Relaxed structures: F-43m SiGe(110) on F-43m HoAuSn(110)

4 cells of SiGe(110) on 3 of HoAuSn(110), with [1-10] along [1-1-2]; the film is strained by +3.9% and +3.9% in the plane and −1.9% along its normal. The learned potential PET-MAD placed the film on the substrate, for up to three pairs of terminations. DFT then relaxed up to 6 Å on each side of the interface, with the rest of the substrate held and the rest of the film rigid, and the same atoms of each slab alone.

The interface (Au30Ge48H8Ho30Si48Sn30), relaxed in r2SCAN+rVV10:
194
Lattice="4.6936 6.6378 0 -9.3873 6.6378 0 0 0 60.48" pbc="T T F"
Sn -7.042 6.595 7.247
Sn -2.348 6.595 7.247
Sn 2.345 6.595 7.247
Au -0.001 1.532 7.43
Au -4.695 8.17 7.43
Au -0.001 8.17 7.43
Ho -2.35 3.34 7.453
Ho 2.344 3.34 7.453
Ho -2.35 9.978 7.453
Ho 0 0.022 9.773
Sn -4.694 3.345 9.78
Sn 0 3.345 9.78
Au -7.04 5.004 9.805
Au -2.346 5.004 9.805
Au 2.347 5.004 9.805
Ho -4.693 6.66 9.773
Ho 0 6.66 9.773
Sn -4.694 9.983 9.78
Au 0 1.659 12.166
Ho -2.347 3.319 12.166
Ho 2.347 3.319 12.166
Sn -7.04 6.638 12.166
Sn -2.347 6.638 12.166
Sn 2.347 6.638 12.166
Au -4.694 8.297 12.166
Au 0 8.297 12.166
Ho -2.347 9.957 12.166
Ho 0 0 14.513
Sn -4.694 3.319 14.513
Sn 0 3.319 14.513
Au -7.04 4.978 14.513
Au -2.347 4.978 14.513
Au 2.347 4.978 14.513
Ho -4.694 6.638 14.513
Ho 0 6.638 14.513
Sn -4.694 9.957 14.513
Au 0 1.659 16.86
Ho -2.347 3.319 16.86
Ho 2.347 3.319 16.86
Sn -7.04 6.638 16.86
Sn -2.347 6.638 16.86
Sn 2.347 6.638 16.86
Au -4.694 8.297 16.86
Au 0 8.297 16.86
Ho -2.347 9.957 16.86
Ho 0 0 19.207
Sn -4.694 3.319 19.207
Sn 0 3.319 19.207
Au -7.04 4.978 19.207
Au -2.347 4.978 19.207
Au 2.347 4.978 19.207
Ho -4.694 6.638 19.207
Ho 0 6.638 19.207
Sn -4.694 9.957 19.207
Au 0 1.659 21.554
Ho -2.347 3.319 21.554
Ho 2.347 3.319 21.554
Sn -7.04 6.638 21.554
Sn -2.347 6.638 21.554
Sn 2.347 6.638 21.554
Au -4.694 8.297 21.554
Au 0 8.297 21.554
Ho -2.347 9.957 21.554
Ho 0 0 23.9
Sn -4.694 3.319 23.9
Sn 0 3.319 23.9
Au -7.04 4.978 23.9
Au -2.347 4.978 23.9
Au 2.347 4.978 23.9
Ho -4.694 6.638 23.9
Ho 0 6.638 23.9
Sn -4.694 9.957 23.9
Ho -2.339 3.311 26.211
Sn -7.006 6.657 26.242
Sn -2.412 6.66 26.214
Au -4.732 8.311 26.242
Au 0.041 8.286 26.191
Ho -2.295 9.906 26.163
Au 0.026 1.632 26.281
Sn 2.424 6.629 26.334
Ho 2.312 3.382 26.357
Au -6.861 4.95 28.427
Ho -0.06 6.613 28.45
Sn -4.552 10.171 28.38
Sn -4.651 3.319 28.523
Au -2.504 5.12 28.497
Sn -0.077 3.396 28.558
Ho -4.775 6.832 28.808
Au 2.499 5.114 28.917
Ho -9.026 6.891 28.871
Si -6.976 8.209 30.726
Si 0.725 8.473 30.738
Ge -1.607 2.629 30.831
Si -1.681 5.106 30.792
Ge -6.95 5.741 30.906
Ge 0.825 5.904 30.931
Ge -4.586 9.05 30.877
Si -4.636 11.492 31.012
Ge -0.687 9.17 32.633
Si -5.447 4.978 32.678
Ge -3.072 5.856 32.654
Si -3.048 8.302 32.65
Si -0.682 1.685 32.838
Ge 1.599 2.512 32.802
Si 1.638 4.981 32.946
Ge 3.863 5.878 32.958
Ge -4.212 9.158 34.639
Ge -1.962 2.542 34.692
Si -1.96 5.009 34.66
Ge -6.564 5.855 34.657
Ge 0.342 5.868 34.738
Si -6.543 8.326 34.683
Si 0.415 8.331 34.652
Si -4.176 11.625 34.723
Si -0.719 1.684 36.609
Ge 1.597 2.535 36.608
Si -5.413 5.003 36.609
Si 1.627 5.003 36.609
Ge -3.096 5.854 36.608
Ge 3.944 5.854 36.608
Si -3.066 8.322 36.609
Ge -0.75 9.173 36.608
Ge -1.923 2.535 38.526
Si -1.893 5.003 38.527
Ge -6.617 5.854 38.526
Ge 0.424 5.854 38.526
Si -6.586 8.322 38.527
Si 0.454 8.322 38.527
Ge -4.27 9.173 38.526
Si -4.24 11.641 38.527
Si -0.719 1.684 40.445
Ge 1.597 2.535 40.444
Si -5.413 5.003 40.445
Si 1.627 5.003 40.445
Ge -3.096 5.854 40.444
Ge 3.944 5.854 40.444
Si -3.066 8.322 40.445
Ge -0.75 9.173 40.444
Ge -1.923 2.535 42.362
Si -1.893 5.003 42.363
Ge -6.617 5.854 42.362
Ge 0.424 5.854 42.362
Si -6.586 8.322 42.363
Si 0.454 8.322 42.363
Ge -4.27 9.173 42.362
Si -4.24 11.641 42.363
Si -0.719 1.684 44.281
Ge 1.597 2.535 44.28
Si -5.413 5.003 44.281
Si 1.627 5.003 44.281
Ge -3.096 5.854 44.28
Ge 3.944 5.854 44.28
Si -3.066 8.322 44.281
Ge -0.75 9.173 44.28
Ge -1.923 2.535 46.198
Si -1.893 5.003 46.199
Ge -6.617 5.854 46.198
Ge 0.424 5.854 46.198
Si -6.586 8.322 46.199
Si 0.454 8.322 46.199
Ge -4.27 9.173 46.198
Si -4.24 11.641 46.199
Si -0.721 1.687 48.12
Ge 1.599 2.534 48.115
Si -5.414 5.005 48.12
Si 1.626 5.005 48.12
Ge -3.095 5.853 48.115
Ge 3.946 5.853 48.115
Si -3.067 8.324 48.12
Ge -0.748 9.172 48.115
Ge -1.931 2.541 50.034
Si -1.888 5 50.034
Ge -6.625 5.86 50.034
Ge 0.415 5.86 50.034
Si -6.581 8.319 50.034
Si 0.459 8.319 50.034
Ge -4.278 9.179 50.034
Si -4.235 11.638 50.034
Si -0.695 1.667 51.897
Ge 1.561 2.56 51.879
Si -5.389 4.986 51.897
Si 1.651 4.986 51.897
Ge -3.133 5.879 51.879
Ge 3.908 5.879 51.879
Si -3.042 8.305 51.897
Ge -0.786 9.198 51.879
H -1.339 2.123 53.167
H -6.033 5.442 53.167
H -2.469 5.409 53.187
H 1.008 5.442 53.167
H -7.163 8.728 53.187
H -0.122 8.728 53.187
H -3.686 8.761 53.167
H -4.816 12.047 53.187

The strained slab of F-43m SiGe(110) alone (Ge48H8Si48), relaxed in r2SCAN+rVV10:
104
Lattice="4.6936 6.6378 0 -9.3873 6.6378 0 0 0 35.84" pbc="T T F"
Ge -1.83 2.512 6.705
Ge -6.524 5.831 6.706
Ge 0.517 5.831 6.705
Ge -4.177 9.149 6.706
Si -1.559 4.809 7.437
Si -6.252 8.128 7.439
Si 0.788 8.128 7.437
Si -3.905 11.447 7.439
Si -0.726 1.732 8.722
Ge 1.544 2.616 8.74
Si -5.419 5.05 8.722
Si 1.621 5.05 8.722
Ge -3.149 5.934 8.74
Ge 3.891 5.934 8.74
Si -3.072 8.369 8.722
Ge -0.802 9.253 8.74
Si -1.844 5.011 10.645
Si -6.538 8.329 10.644
Si 0.503 8.329 10.645
Si -4.191 11.648 10.644
Ge -1.875 2.543 10.669
Ge -6.569 5.862 10.669
Ge 0.471 5.862 10.669
Ge -4.222 9.181 10.669
Si -0.675 1.694 12.591
Ge 1.641 2.545 12.591
Si -5.369 5.013 12.591
Si 1.672 5.013 12.591
Ge -3.052 5.864 12.591
Ge 3.988 5.864 12.591
Si -3.022 8.332 12.591
Ge -0.705 9.183 12.591
Ge -1.879 2.546 14.509
Si -1.849 5.013 14.51
Ge -6.572 5.864 14.509
Ge 0.468 5.864 14.509
Si -6.542 8.332 14.51
Si 0.498 8.332 14.51
Ge -4.226 9.183 14.509
Si -4.195 11.651 14.51
Si -0.675 1.694 16.427
Ge 1.641 2.545 16.427
Si -5.369 5.013 16.427
Si 1.672 5.013 16.427
Ge -3.052 5.864 16.427
Ge 3.988 5.864 16.427
Si -3.022 8.332 16.427
Ge -0.705 9.183 16.427
Ge -1.879 2.546 18.345
Si -1.849 5.013 18.346
Ge -6.572 5.864 18.345
Ge 0.468 5.864 18.345
Si -6.542 8.332 18.346
Si 0.498 8.332 18.346
Ge -4.226 9.183 18.345
Si -4.195 11.651 18.346
Si -0.675 1.694 20.264
Ge 1.641 2.545 20.263
Si -5.369 5.013 20.264
Si 1.672 5.013 20.264
Ge -3.052 5.864 20.263
Ge 3.988 5.864 20.263
Si -3.022 8.332 20.264
Ge -0.705 9.183 20.263
Ge -1.879 2.546 22.181
Si -1.849 5.013 22.182
Ge -6.572 5.864 22.181
Ge 0.468 5.864 22.181
Si -6.542 8.332 22.182
Si 0.498 8.332 22.182
Ge -4.226 9.183 22.181
Si -4.195 11.651 22.182
Si -0.676 1.697 24.103
Ge 1.643 2.545 24.098
Si -5.37 5.016 24.103
Si 1.67 5.016 24.103
Ge -3.05 5.864 24.098
Ge 3.99 5.863 24.098
Si -3.023 8.335 24.103
Ge -0.704 9.182 24.098
Ge -1.887 2.551 26.017
Si -1.844 5.011 26.016
Ge -6.581 5.87 26.017
Ge 0.46 5.87 26.017
Si -6.537 8.329 26.016
Si 0.503 8.329 26.016
Ge -4.234 9.189 26.017
Si -4.19 11.648 26.016
Si -0.651 1.677 27.88
Ge 1.605 2.571 27.861
Si -5.345 4.996 27.88
Si 1.696 4.996 27.88
Ge -3.088 5.89 27.861
Ge 3.952 5.89 27.861
Si -2.998 8.315 27.88
Ge -0.742 9.209 27.861
H -1.295 2.133 29.149
H -5.989 5.452 29.149
H 1.052 5.452 29.149
H -3.642 8.771 29.149
H -2.425 5.419 29.17
H -7.118 8.738 29.17
H -0.078 8.738 29.17
H -4.771 12.057 29.17
